Relaxed structures from a DFT study of HfCp2Cl2 adsorbed on amorphous SiO2 with 4.1 F per nm²

They can include metastable forms and reference structures, such as a clean host or a free molecule. Learned potentials proposed many of the starting structures, and made any amorphous part.

A slab (C10Cl2F6H16HfO54Si29), relaxed in r2SCAN+rVV10 with the first 34 atoms held:
118
Lattice="12.0481 0 0 -0.1842 12.0409 0 0 0 31" pbc="T T F"
H 6.495 8.504 5
H 1.397 2.37 5.221
H 5.891 4.253 5.189
H 11.44 11.547 5.236
O 0.269 11.591 5.618
O 0.771 2.226 5.933
O 8.161 3.645 6.092
H 10.633 4.226 6.212
Si 6.606 3.958 6.436
Si 6.571 8.685 6.449
Si 0.771 0.764 6.654
O 7.192 10.182 6.744
H 2.94 4.14 6.884
Si 9.444 3.98 7.027
O 5.941 2.668 7.147
O 7.549 7.546 7.092
O 5.076 8.57 7.086
O 2.237 0.405 7.21
O 6.488 5.182 7.481
O 9.145 0.083 7.704
O 11.695 0.874 7.784
O 9.067 5.368 7.81
O 3.884 10.753 7.875
O 9.703 2.679 7.951
Si 7.654 6.183 7.968
Si 7.948 10.878 8
Si 3.326 0.06 8.346
Si 10.2 1.178 8.301
Si 4.285 9.267 8.312
O 8.806 9.659 8.647
O 2.967 8.441 8.835
O 6.863 11.426 9.101
O 5.329 9.28 9.562
O 2.308 11.819 9.685
Si 3.013 4.296 8.332
O 2.996 5.891 8.478
O 4.469 1.166 8.661
Si 5.362 2.517 8.663
O 4.386 3.752 8.985
O 1.81 3.585 9.156
O 7.302 6.461 9.516
Si 2.85 7.026 9.584
O 6.545 2.627 9.779
O 10.356 1.094 9.902
Si 9.18 9.477 10.222
O 1.413 6.808 10.311
O 10.665 10.006 10.495
O 11.745 3.272 10.566
O 4.131 7.04 10.589
O 9.062 3.183 10.749
Si 1.313 3.31 10.675
O 9.004 7.96 10.738
Si 7.104 11.5 10.71
Si 10.466 2.358 10.919
Si 4.975 8.4 10.924
O 7.967 0.873 11.037
Si 7.624 2.449 10.973
Si 7.658 7.082 10.954
Si 1.997 0.287 11.13
O 8.147 10.35 11.099
O 1.967 1.918 11.224
O 0.31 11.818 11.337
O 6.409 7.959 11.524
O 1.703 4.576 11.645
O 5.855 11.372 11.741
Si 1.188 6.116 11.765
Si 11.417 10.602 11.792
O 4.008 9.258 11.891
O 7.966 5.919 12.024
O 2.735 11.6 12.248
O 0.262 9.357 12.318
O 10.725 1.817 12.411
O 11.713 6.109 12.363
O 7.133 2.819 12.469
O 1.929 7.174 12.768
O 10.369 11.235 12.869
Si 3.361 10.283 12.965
Si 1.142 8.489 13.363
Si 5.895 11.41 13.386
Si 10.252 0.687 13.457
Si 8.528 5.688 13.502
F 9.227 4.276 13.569
O 8.722 1.018 13.815
Si 7.381 1.935 13.817
O 6.183 0.864 13.944
H 2.779 1.387 13.869
Cl 4.412 3.841 13.893
Si 11.264 6.541 13.875
O 9.671 6.766 13.895
O 2.28 9.498 13.896
F 7.1 10.526 13.874
O 4.532 10.778 13.947
H 1.088 3.466 14.032
O 0.045 7.843 14.384
F 7.378 5.768 14.554
F 11.097 0.818 14.774
C 2.266 1.715 14.757
C 1.397 2.834 14.849
F 11.614 5.362 14.866
F 7.42 2.894 15.046
H 3.884 6.45 15.06
C 2.422 1.174 16.043
C 3.711 5.994 16.023
Hf 3.445 3.489 16.08
C 1.007 2.968 16.198
H 1.49 5.947 16.161
H 3.06 0.347 16.308
H 0.334 3.713 16.588
C 2.451 5.707 16.588
H 5.772 5.519 16.71
C 1.668 1.965 16.946
C 4.709 5.505 16.895
Cl 5.155 2.164 17.113
C 2.673 5.059 17.836
H 1.595 1.813 18.013
C 4.065 4.949 18.025
H 1.909 4.723 18.52
H 4.555 4.472 18.858

A slab (C10Cl2F6H16HfO54Si29), relaxed in r2SCAN+rVV10 with the first 34 atoms held:
118
Lattice="12.0481 0 0 -0.1842 12.0409 0 0 0 31" pbc="T T F"
H 6.495 8.504 5
H 1.397 2.37 5.221
H 5.891 4.253 5.189
H 11.44 11.547 5.236
O 0.269 11.591 5.618
O 0.771 2.226 5.933
O 8.161 3.645 6.092
H 10.633 4.226 6.212
Si 6.606 3.958 6.436
Si 6.571 8.685 6.449
Si 0.771 0.764 6.654
O 7.192 10.182 6.744
H 2.94 4.14 6.884
Si 9.444 3.98 7.027
O 5.941 2.668 7.147
O 7.549 7.546 7.092
O 5.076 8.57 7.086
O 2.237 0.405 7.21
O 6.488 5.182 7.481
O 9.145 0.083 7.704
O 11.695 0.874 7.784
O 9.067 5.368 7.81
O 3.884 10.753 7.875
O 9.703 2.679 7.951
Si 7.654 6.183 7.968
Si 7.948 10.878 8
Si 3.326 0.06 8.346
Si 10.2 1.178 8.301
Si 4.285 9.267 8.312
O 8.806 9.659 8.647
O 2.967 8.441 8.835
O 6.863 11.426 9.101
O 5.329 9.28 9.562
O 2.308 11.819 9.685
Si 3.014 4.301 8.329
O 3.02 5.895 8.471
O 4.472 1.163 8.659
Si 5.359 2.515 8.662
O 4.38 3.745 8.989
O 1.8 3.602 9.146
O 7.311 6.456 9.519
Si 2.85 7.027 9.58
O 6.529 2.624 9.795
O 10.343 1.095 9.901
Si 9.187 9.474 10.219
O 1.399 6.798 10.274
O 11.731 3.281 10.546
O 10.669 10.018 10.474
O 4.122 7.042 10.597
Si 1.3 3.32 10.664
O 9.009 7.959 10.743
Si 7.105 11.487 10.71
O 9.045 3.178 10.756
Si 10.459 2.364 10.91
Si 4.963 8.406 10.93
Si 7.613 2.439 10.981
Si 7.656 7.088 10.957
Si 2.004 0.297 11.132
O 7.954 0.865 11.056
O 8.159 10.351 11.1
O 1.963 1.932 11.208
O 0.314 11.828 11.327
O 6.412 7.976 11.507
O 1.694 4.586 11.633
Si 1.153 6.126 11.732
O 5.86 11.348 11.742
O 3.978 9.296 11.848
Si 11.434 10.599 11.77
O 7.957 5.919 12.03
O 11.677 6.107 12.319
O 0.27 9.351 12.278
O 2.736 11.631 12.265
O 10.733 1.818 12.394
O 7.12 2.794 12.495
O 1.891 7.174 12.738
O 10.393 11.228 12.863
Si 3.342 10.286 12.961
Si 10.301 0.68 13.442
F 9.296 4.198 13.445
Si 1.127 8.488 13.355
Si 5.895 11.359 13.383
Si 8.573 5.601 13.468
O 8.771 0.997 13.834
Si 7.417 1.874 13.813
Si 11.283 6.511 13.861
O 9.681 6.678 13.931
O 2.248 9.517 13.877
F 7.1 10.476 13.876
O 4.526 10.758 13.944
O 6.217 0.813 13.954
H 2.644 4.755 13.998
H 5.213 4.072 14.242
Cl 4.791 7.162 14.235
O -0.011 7.861 14.337
F 7.455 5.533 14.558
F 11.174 0.841 14.737
F 11.719 5.327 14.805
C 3.119 4.423 14.907
C 4.481 4.053 15.034
F 7.401 2.818 15.066
H 6.92 7.803 16.11
C 2.514 4.314 16.173
Hf 4.232 6.161 16.349
C 4.719 3.725 16.384
H 1.489 4.553 16.404
Cl 2.189 7.371 16.712
H 5.659 3.396 16.797
C 6.339 7.409 16.928
C 3.504 3.908 17.097
H 7.154 5.354 17.159
H 4.917 9.062 17.361
C 6.448 6.108 17.467
C 5.287 8.075 17.589
H 3.352 3.735 18.152
C 5.476 5.983 18.497
C 4.761 7.196 18.569
H 5.316 5.114 19.115
H 3.93 7.407 19.222

A slab (C10Cl2F6H16HfO54Si29), relaxed in r2SCAN+rVV10 with the first 34 atoms held:
118
Lattice="12.0481 0 0 -0.1842 12.0409 0 0 0 31" pbc="T T F"
H 6.495 8.504 5
H 1.397 2.37 5.221
H 5.891 4.253 5.189
H 11.44 11.547 5.236
O 0.269 11.591 5.618
O 0.771 2.226 5.933
O 8.161 3.645 6.092
H 10.633 4.226 6.212
Si 6.606 3.958 6.436
Si 6.571 8.685 6.449
Si 0.771 0.764 6.654
O 7.192 10.182 6.744
H 2.94 4.14 6.884
Si 9.444 3.98 7.027
O 5.941 2.668 7.147
O 7.549 7.546 7.092
O 5.076 8.57 7.086
O 2.237 0.405 7.21
O 6.488 5.182 7.481
O 9.145 0.083 7.704
O 11.695 0.874 7.784
O 9.067 5.368 7.81
O 3.884 10.753 7.875
O 9.703 2.679 7.951
Si 7.654 6.183 7.968
Si 7.948 10.878 8
Si 3.326 0.06 8.346
Si 10.2 1.178 8.301
Si 4.285 9.267 8.312
O 8.806 9.659 8.647
O 2.967 8.441 8.835
O 6.863 11.426 9.101
O 5.329 9.28 9.562
O 2.308 11.819 9.685
Si 3.013 4.302 8.33
O 3.019 5.896 8.473
O 4.472 1.163 8.659
Si 5.358 2.515 8.662
O 4.38 3.745 8.988
O 1.799 3.604 9.148
O 7.311 6.455 9.52
Si 2.85 7.028 9.582
O 6.529 2.625 9.794
O 10.342 1.096 9.901
Si 9.187 9.475 10.22
O 1.4 6.799 10.278
O 11.731 3.282 10.548
O 10.668 10.017 10.475
O 4.122 7.044 10.599
Si 1.3 3.322 10.665
O 9.008 7.96 10.744
Si 7.105 11.488 10.71
O 9.044 3.179 10.756
Si 10.459 2.365 10.91
Si 4.963 8.409 10.931
Si 7.612 2.44 10.981
Si 7.655 7.089 10.957
Si 2.002 0.299 11.131
O 7.954 0.867 11.055
O 8.16 10.352 11.1
O 1.964 1.934 11.208
O 0.31 11.834 11.321
O 6.412 7.979 11.506
O 1.693 4.586 11.637
Si 1.154 6.127 11.736
O 5.861 11.348 11.742
O 3.976 9.301 11.845
Si 11.435 10.602 11.769
O 7.954 5.922 12.033
O 11.677 6.109 12.321
O 0.28 9.359 12.273
O 2.731 11.633 12.266
O 10.731 1.819 12.395
O 7.119 2.796 12.494
O 1.889 7.175 12.743
O 10.395 11.229 12.864
Si 3.341 10.289 12.96
Si 10.299 0.681 13.443
Si 1.128 8.492 13.355
Si 5.894 11.361 13.383
F 9.291 4.2 13.451
Si 8.57 5.605 13.471
O 8.768 0.997 13.834
Si 7.415 1.876 13.813
Si 11.283 6.516 13.861
O 9.679 6.68 13.933
O 2.249 9.519 13.879
F 7.098 10.478 13.879
O 4.524 10.762 13.943
O 6.214 0.816 13.954
H 2.614 4.794 14.113
Cl 4.8 7.201 14.217
H 5.197 4.135 14.301
O -0.016 7.871 14.333
F 7.452 5.542 14.562
F 11.17 0.843 14.739
F 11.724 5.338 14.81
C 3.12 4.494 15.016
F 7.396 2.82 15.066
C 4.488 4.138 15.114
H 6.917 7.967 16.046
C 2.554 4.42 16.303
Hf 4.26 6.285 16.373
C 4.771 3.857 16.466
H 1.535 4.658 16.556
Cl 2.212 7.493 16.713
H 5.725 3.549 16.86
C 6.355 7.587 16.883
C 3.575 4.052 17.209
H 7.209 5.553 17.162
H 4.909 9.226 17.288
C 6.494 6.304 17.458
C 5.3 8.253 17.54
H 3.454 3.909 18.272
C 5.539 6.192 18.504
C 4.803 7.393 18.551
H 5.403 5.337 19.148
H 3.976 7.608 19.21
